Relaxed structures from a DFT study of C2H6 adsorbed on fluorinated rutile TiO2(110), with 5.2 terminal F and 5.2 bridging F per nm²

They can include metastable forms and reference structures, such as a clean host or a free molecule. Learned potentials proposed many of the starting structures, and made any amorphous part.

A slab (C2F12H18O72Ti36), relaxed in r2SCAN+rVV10 with the first 54 atoms held:
140
Lattice="10.9719 0 0 3.3121 10.4601 0 0 0 32" pbc="T T F"
H 0.694 0.504 5
H 3.074 2.247 5
H 5.455 3.991 5
H 7.835 5.734 5
H 10.216 7.477 5
H 12.597 9.221 5
H 6.2 1.511 5.433
O 2.484 1.582 5.391
O 4.865 3.325 5.391
H 8.581 3.255 5.433
H 10.962 4.998 5.433
O 7.245 5.068 5.391
H 2.371 6.741 5.433
O 9.626 6.812 5.391
H 4.751 8.485 5.433
O 12.007 8.555 5.391
H 7.132 10.228 5.433
O 3.415 10.299 5.391
O 6.676 0.872 6.001
O 9.057 2.615 6.001
O 11.438 4.358 6.001
O 2.846 6.102 6.001
O 5.227 7.845 6.001
O 7.608 9.588 6.001
Ti 0 0 7.27
Ti 5.486 0 7.27
O 9.032 0.152 7.27
O 4.321 1.591 7.27
Ti 2.381 1.743 7.27
Ti 7.867 1.743 7.27
O 11.413 1.895 7.27
O 6.701 3.335 7.27
Ti 4.761 3.487 7.27
Ti 10.247 3.487 7.27
O 2.821 3.639 7.27
O 9.082 5.078 7.27
Ti 1.656 5.23 7.27
Ti 7.142 5.23 7.27
O 5.202 5.382 7.27
O 11.463 6.821 7.27
Ti 4.037 6.973 7.27
Ti 9.523 6.973 7.27
O 7.583 7.125 7.27
O 2.871 8.565 7.27
Ti 6.417 8.717 7.27
Ti 11.903 8.717 7.27
O 9.963 8.869 7.27
O 5.252 10.308 7.27
O 6.676 0.872 8.538
O 9.057 2.615 8.538
O 11.438 4.358 8.538
O 2.846 6.102 8.538
O 5.227 7.845 8.538
O 7.608 9.588 8.538
O 2.405 1.735 9.279
O 4.785 3.478 9.28
O 7.167 5.222 9.28
O 9.547 6.965 9.28
O 11.928 8.709 9.279
O 3.336 10.451 9.28
O 8.618 0.724 10.531
Ti 6.677 0.853 10.499
O 4.76 0.999 10.542
O 11 2.467 10.53
Ti 9.059 2.595 10.498
O 7.141 2.742 10.544
O 2.408 4.21 10.531
Ti 11.439 4.339 10.498
O 9.522 4.486 10.543
O 4.788 5.953 10.53
Ti 2.848 6.082 10.498
O 11.902 6.229 10.543
O 7.169 7.697 10.531
Ti 5.229 7.825 10.498
O 3.31 7.972 10.543
O 9.55 9.44 10.53
Ti 7.61 9.569 10.499
O 5.692 9.715 10.544
Ti 1.158 0.825 10.575
Ti 3.538 2.569 10.57
Ti 5.918 4.312 10.577
Ti 8.3 6.055 10.57
Ti 10.679 7.799 10.577
Ti 13.06 9.542 10.569
O 2.394 1.738 11.821
O 4.774 3.481 11.822
O 7.155 5.225 11.821
O 9.536 6.969 11.822
O 11.915 8.712 11.821
O 3.325 10.455 11.821
O 6.688 0.858 12.521
O 9.075 2.604 12.52
O 11.454 4.346 12.522
O 2.862 6.089 12.522
O 5.241 7.83 12.519
O 7.627 9.578 12.521
Ti 5.452 0.055 13.721
Ti 7.831 1.8 13.706
Ti 10.212 3.544 13.714
Ti 12.592 5.287 13.712
Ti 4.002 7.029 13.714
Ti 6.381 8.774 13.706
O 9.028 0.169 13.803
O 4.356 1.555 13.781
O 11.408 1.913 13.805
O 6.736 3.299 13.771
O 2.817 3.655 13.806
O 9.117 5.042 13.772
O 5.197 5.399 13.806
O 11.497 6.785 13.772
O 7.579 7.143 13.805
O 2.907 8.528 13.771
O 9.959 8.886 13.813
O 5.286 10.272 13.769
Ti 10.945 0.046 13.902
Ti 2.354 1.789 13.902
Ti 4.735 3.53 13.906
Ti 7.115 5.276 13.902
Ti 9.495 7.018 13.906
Ti 11.878 8.761 13.902
F 6.696 0.871 15.015
F 9.066 2.609 15.018
F 11.449 4.354 15.02
F 2.857 6.096 15.02
F 5.239 7.841 15.017
F 7.61 9.579 15.015
F 2.421 1.691 15.654
F 4.806 3.443 15.658
F 7.188 5.18 15.653
F 9.569 6.917 15.656
F 11.955 8.664 15.654
F 3.357 10.41 15.653
H 9.719 9.497 16.938
H 4.631 0.899 16.964
C 5.267 0.673 17.823
H 6.092 1.387 17.816
H 8.257 8.981 17.772
C 9.082 9.696 17.802
H 4.671 0.87 18.716
H 9.677 9.472 18.689

A slab (C2F12H18O72Ti36), relaxed in r2SCAN+rVV10 with the first 54 atoms held:
140
Lattice="10.9719 0 0 3.3121 10.4601 0 0 0 32" pbc="T T F"
H 0.694 0.504 5
H 3.074 2.247 5
H 5.455 3.991 5
H 7.835 5.734 5
H 10.216 7.477 5
H 12.597 9.221 5
H 6.2 1.511 5.433
O 2.484 1.582 5.391
O 4.865 3.325 5.391
H 8.581 3.255 5.433
H 10.962 4.998 5.433
O 7.245 5.068 5.391
H 2.371 6.741 5.433
O 9.626 6.812 5.391
H 4.751 8.485 5.433
O 12.007 8.555 5.391
H 7.132 10.228 5.433
O 3.415 10.299 5.391
O 6.676 0.872 6.001
O 9.057 2.615 6.001
O 11.438 4.358 6.001
O 2.846 6.102 6.001
O 5.227 7.845 6.001
O 7.608 9.588 6.001
Ti 0 0 7.27
Ti 5.486 0 7.27
O 9.032 0.152 7.27
O 4.321 1.591 7.27
Ti 2.381 1.743 7.27
Ti 7.867 1.743 7.27
O 11.413 1.895 7.27
O 6.701 3.335 7.27
Ti 4.761 3.487 7.27
Ti 10.247 3.487 7.27
O 2.821 3.639 7.27
O 9.082 5.078 7.27
Ti 1.656 5.23 7.27
Ti 7.142 5.23 7.27
O 5.202 5.382 7.27
O 11.463 6.821 7.27
Ti 4.037 6.973 7.27
Ti 9.523 6.973 7.27
O 7.583 7.125 7.27
O 2.871 8.565 7.27
Ti 6.417 8.717 7.27
Ti 11.903 8.717 7.27
O 9.963 8.869 7.27
O 5.252 10.308 7.27
O 6.676 0.872 8.538
O 9.057 2.615 8.538
O 11.438 4.358 8.538
O 2.846 6.102 8.538
O 5.227 7.845 8.538
O 7.608 9.588 8.538
O 2.406 1.732 9.28
O 4.787 3.477 9.28
O 7.167 5.22 9.28
O 9.549 6.964 9.28
O 11.93 8.707 9.279
O 3.338 10.45 9.28
O 8.62 0.721 10.529
Ti 6.676 0.852 10.499
O 4.76 0.997 10.545
O 11.001 2.466 10.529
Ti 9.061 2.589 10.499
O 7.141 2.74 10.545
O 2.409 4.209 10.527
Ti 11.437 4.34 10.498
O 9.522 4.484 10.545
O 4.79 5.951 10.529
Ti 2.847 6.08 10.498
O 11.903 6.228 10.545
O 7.171 7.695 10.528
Ti 5.231 7.82 10.498
O 3.312 7.97 10.546
O 9.551 9.439 10.527
Ti 7.608 9.568 10.498
O 5.693 9.714 10.546
Ti 1.159 0.823 10.572
Ti 3.535 2.569 10.575
Ti 5.919 4.308 10.572
Ti 8.299 6.052 10.572
Ti 10.677 7.799 10.574
Ti 13.062 9.538 10.571
O 2.392 1.74 11.822
O 4.773 3.481 11.821
O 7.156 5.224 11.821
O 9.536 6.969 11.821
O 11.916 8.713 11.822
O 3.326 10.455 11.822
O 6.695 0.853 12.522
O 9.076 2.596 12.518
O 11.46 4.342 12.52
O 2.866 6.082 12.521
O 5.248 7.826 12.521
O 7.629 9.57 12.521
Ti 5.452 0.054 13.713
Ti 7.832 1.797 13.714
Ti 10.213 3.542 13.707
Ti 12.595 5.284 13.714
Ti 4.002 7.029 13.71
Ti 6.381 8.775 13.712
O 9.031 0.168 13.815
O 4.356 1.55 13.772
O 11.408 1.909 13.814
O 6.736 3.294 13.766
O 2.819 3.652 13.811
O 9.121 5.041 13.764
O 5.201 5.395 13.81
O 11.502 6.783 13.77
O 7.581 7.137 13.81
O 2.907 8.523 13.762
O 9.962 8.883 13.81
O 5.293 10.27 13.764
Ti 10.944 0.043 13.897
Ti 2.355 1.788 13.907
Ti 4.738 3.529 13.905
Ti 7.117 5.273 13.901
Ti 9.495 7.016 13.903
Ti 11.878 8.755 13.902
F 6.687 0.866 15.02
F 9.063 2.622 15.01
F 11.448 4.352 15.018
F 2.86 6.096 15.019
F 5.237 7.84 15.018
F 7.619 9.58 15.02
F 3.385 10.371 15.645
F 2.425 1.685 15.658
F 4.813 3.428 15.655
F 7.199 5.163 15.652
F 9.576 6.914 15.654
F 11.959 8.66 15.654
H 8.884 0.567 17.032
H 10.686 2.353 17.042
H 8.196 2.122 17.518
C 8.91 1.345 17.798
C 10.314 1.91 17.968
H 11.022 1.132 18.254
H 8.552 0.894 18.726
H 10.339 2.686 18.735

A slab (C2F12H18O72Ti36), relaxed in r2SCAN+rVV10 with the first 54 atoms held:
140
Lattice="10.9719 0 0 3.3121 10.4601 0 0 0 32" pbc="T T F"
H 0.694 0.504 5
H 3.074 2.247 5
H 5.455 3.991 5
H 7.835 5.734 5
H 10.216 7.477 5
H 12.597 9.221 5
H 6.2 1.511 5.433
O 2.484 1.582 5.391
O 4.865 3.325 5.391
H 8.581 3.255 5.433
H 10.962 4.998 5.433
O 7.245 5.068 5.391
H 2.371 6.741 5.433
O 9.626 6.812 5.391
H 4.751 8.485 5.433
O 12.007 8.555 5.391
H 7.132 10.228 5.433
O 3.415 10.299 5.391
O 6.676 0.872 6.001
O 9.057 2.615 6.001
O 11.438 4.358 6.001
O 2.846 6.102 6.001
O 5.227 7.845 6.001
O 7.608 9.588 6.001
Ti 0 0 7.27
Ti 5.486 0 7.27
O 9.032 0.152 7.27
O 4.321 1.591 7.27
Ti 2.381 1.743 7.27
Ti 7.867 1.743 7.27
O 11.413 1.895 7.27
O 6.701 3.335 7.27
Ti 4.761 3.487 7.27
Ti 10.247 3.487 7.27
O 2.821 3.639 7.27
O 9.082 5.078 7.27
Ti 1.656 5.23 7.27
Ti 7.142 5.23 7.27
O 5.202 5.382 7.27
O 11.463 6.821 7.27
Ti 4.037 6.973 7.27
Ti 9.523 6.973 7.27
O 7.583 7.125 7.27
O 2.871 8.565 7.27
Ti 6.417 8.717 7.27
Ti 11.903 8.717 7.27
O 9.963 8.869 7.27
O 5.252 10.308 7.27
O 6.676 0.872 8.538
O 9.057 2.615 8.538
O 11.438 4.358 8.538
O 2.846 6.102 8.538
O 5.227 7.845 8.538
O 7.608 9.588 8.538
O 2.405 1.735 9.28
O 4.785 3.478 9.28
O 7.167 5.222 9.28
O 9.547 6.965 9.28
O 11.928 8.708 9.28
O 3.336 10.452 9.28
O 8.619 0.723 10.529
Ti 6.678 0.853 10.499
O 4.76 0.998 10.544
O 10.999 2.467 10.531
Ti 9.058 2.596 10.499
O 7.141 2.742 10.542
O 2.409 4.21 10.53
Ti 11.44 4.338 10.498
O 9.521 4.485 10.544
O 4.789 5.953 10.53
Ti 2.848 6.083 10.498
O 11.902 6.229 10.543
O 7.169 7.696 10.53
Ti 5.229 7.825 10.499
O 3.311 7.972 10.544
O 9.55 9.44 10.531
Ti 7.609 9.569 10.498
O 5.691 9.715 10.543
Ti 1.157 0.825 10.575
Ti 3.538 2.569 10.572
Ti 5.918 4.312 10.574
Ti 8.299 6.055 10.572
Ti 10.68 7.799 10.573
Ti 13.061 9.543 10.572
O 2.393 1.738 11.821
O 4.775 3.482 11.822
O 7.155 5.224 11.821
O 9.535 6.969 11.82
O 11.916 8.713 11.822
O 3.324 10.455 11.822
O 6.695 0.862 12.521
O 9.069 2.599 12.521
O 11.457 4.346 12.519
O 2.863 6.089 12.522
O 5.243 7.832 12.522
O 7.621 9.574 12.519
Ti 5.45 0.056 13.706
Ti 7.832 1.799 13.722
Ti 10.211 3.544 13.706
Ti 12.593 5.286 13.714
Ti 4.001 7.03 13.712
Ti 6.381 8.773 13.715
O 9.027 0.169 13.813
O 4.355 1.556 13.77
O 11.408 1.912 13.804
O 6.736 3.297 13.78
O 2.817 3.656 13.806
O 9.117 5.043 13.768
O 5.198 5.398 13.806
O 11.498 6.785 13.771
O 7.578 7.143 13.805
O 2.906 8.529 13.772
O 9.959 8.885 13.802
O 5.287 10.272 13.772
Ti 10.945 0.045 13.906
Ti 2.354 1.789 13.902
Ti 4.735 3.53 13.906
Ti 7.115 5.276 13.902
Ti 9.495 7.018 13.901
Ti 11.877 8.76 13.901
F 6.68 0.859 15.016
F 9.075 2.618 15.015
F 11.447 4.353 15.017
F 2.857 6.097 15.02
F 5.237 7.84 15.02
F 7.62 9.584 15.018
F 2.427 1.692 15.653
F 4.801 3.439 15.657
F 7.191 5.184 15.654
F 9.569 6.923 15.652
F 11.947 8.661 15.653
F 3.364 10.407 15.656
H 8.529 0.585 16.914
H 7.279 2.831 16.975
C 8.528 1.238 17.79
H 6.379 1.571 17.811
H 9.456 1.813 17.77
C 7.306 2.146 17.825
H 8.564 0.589 18.666
H 7.298 2.761 18.726

A slab (C2F12H18O72Ti36), relaxed in r2SCAN+rVV10 with the first 54 atoms held:
140
Lattice="10.9719 0 0 3.3121 10.4601 0 0 0 32" pbc="T T F"
H 0.694 0.504 5
H 3.074 2.247 5
H 5.455 3.991 5
H 7.835 5.734 5
H 10.216 7.477 5
H 12.597 9.221 5
H 6.2 1.511 5.433
O 2.484 1.582 5.391
O 4.865 3.325 5.391
H 8.581 3.255 5.433
H 10.962 4.998 5.433
O 7.245 5.068 5.391
H 2.371 6.741 5.433
O 9.626 6.812 5.391
H 4.751 8.485 5.433
O 12.007 8.555 5.391
H 7.132 10.228 5.433
O 3.415 10.299 5.391
O 6.676 0.872 6.001
O 9.057 2.615 6.001
O 11.438 4.358 6.001
O 2.846 6.102 6.001
O 5.227 7.845 6.001
O 7.608 9.588 6.001
Ti 0 0 7.27
Ti 5.486 0 7.27
O 9.032 0.152 7.27
O 4.321 1.591 7.27
Ti 2.381 1.743 7.27
Ti 7.867 1.743 7.27
O 11.413 1.895 7.27
O 6.701 3.335 7.27
Ti 4.761 3.487 7.27
Ti 10.247 3.487 7.27
O 2.821 3.639 7.27
O 9.082 5.078 7.27
Ti 1.656 5.23 7.27
Ti 7.142 5.23 7.27
O 5.202 5.382 7.27
O 11.463 6.821 7.27
Ti 4.037 6.973 7.27
Ti 9.523 6.973 7.27
O 7.583 7.125 7.27
O 2.871 8.565 7.27
Ti 6.417 8.717 7.27
Ti 11.903 8.717 7.27
O 9.963 8.869 7.27
O 5.252 10.308 7.27
O 6.676 0.872 8.538
O 9.057 2.615 8.538
O 11.438 4.358 8.538
O 2.846 6.102 8.538
O 5.227 7.845 8.538
O 7.608 9.588 8.538
O 2.405 1.734 9.279
O 4.786 3.478 9.28
O 7.167 5.221 9.28
O 9.547 6.964 9.28
O 11.928 8.708 9.28
O 3.337 10.451 9.28
O 8.619 0.723 10.529
Ti 6.678 0.852 10.499
O 4.76 0.998 10.544
O 11 2.466 10.53
Ti 9.058 2.595 10.498
O 7.141 2.742 10.543
O 2.408 4.21 10.529
Ti 11.44 4.339 10.499
O 9.522 4.485 10.544
O 4.789 5.953 10.53
Ti 2.847 6.082 10.499
O 11.902 6.228 10.542
O 7.17 7.697 10.529
Ti 5.23 7.825 10.498
O 3.311 7.972 10.545
O 9.55 9.44 10.53
Ti 7.609 9.569 10.498
O 5.692 9.715 10.543
Ti 1.157 0.825 10.573
Ti 3.539 2.569 10.572
Ti 5.918 4.312 10.575
Ti 8.3 6.055 10.572
Ti 10.679 7.798 10.575
Ti 13.061 9.541 10.572
O 2.394 1.739 11.821
O 4.773 3.482 11.821
O 7.155 5.225 11.821
O 9.536 6.968 11.822
O 11.916 8.711 11.821
O 3.325 10.455 11.82
O 6.693 0.858 12.522
O 9.071 2.6 12.519
O 11.458 4.348 12.521
O 2.859 6.085 12.521
O 5.247 7.833 12.519
O 7.625 9.575 12.522
Ti 5.451 0.056 13.712
Ti 7.831 1.799 13.715
Ti 10.212 3.542 13.706
Ti 12.594 5.285 13.721
Ti 4.001 7.03 13.705
Ti 6.383 8.773 13.715
O 9.028 0.169 13.805
O 4.356 1.555 13.771
O 11.409 1.911 13.803
O 6.737 3.298 13.771
O 2.817 3.656 13.814
O 9.117 5.042 13.769
O 5.198 5.398 13.805
O 11.498 6.784 13.779
O 7.579 7.142 13.806
O 2.907 8.529 13.767
O 9.96 8.885 13.806
O 5.288 10.271 13.77
Ti 10.945 0.045 13.901
Ti 2.354 1.787 13.901
Ti 4.736 3.531 13.906
Ti 7.115 5.275 13.902
Ti 9.497 7.017 13.905
Ti 11.877 8.762 13.901
F 6.687 0.866 15.02
F 9.069 2.611 15.017
F 11.441 4.346 15.016
F 2.865 6.104 15.015
F 5.236 7.839 15.017
F 7.619 9.584 15.02
F 2.426 1.685 15.653
F 4.815 3.432 15.656
F 7.189 5.178 15.653
F 9.564 6.923 15.657
F 11.953 8.669 15.654
F 3.359 10.408 15.652
H 2.314 4.05 16.904
H 12.058 6.309 16.974
H 3.265 5.274 17.738
C 2.333 4.707 17.776
H 11.159 5.06 17.827
C 12.092 5.627 17.825
H 2.376 4.063 18.655
H 12.102 6.245 18.725
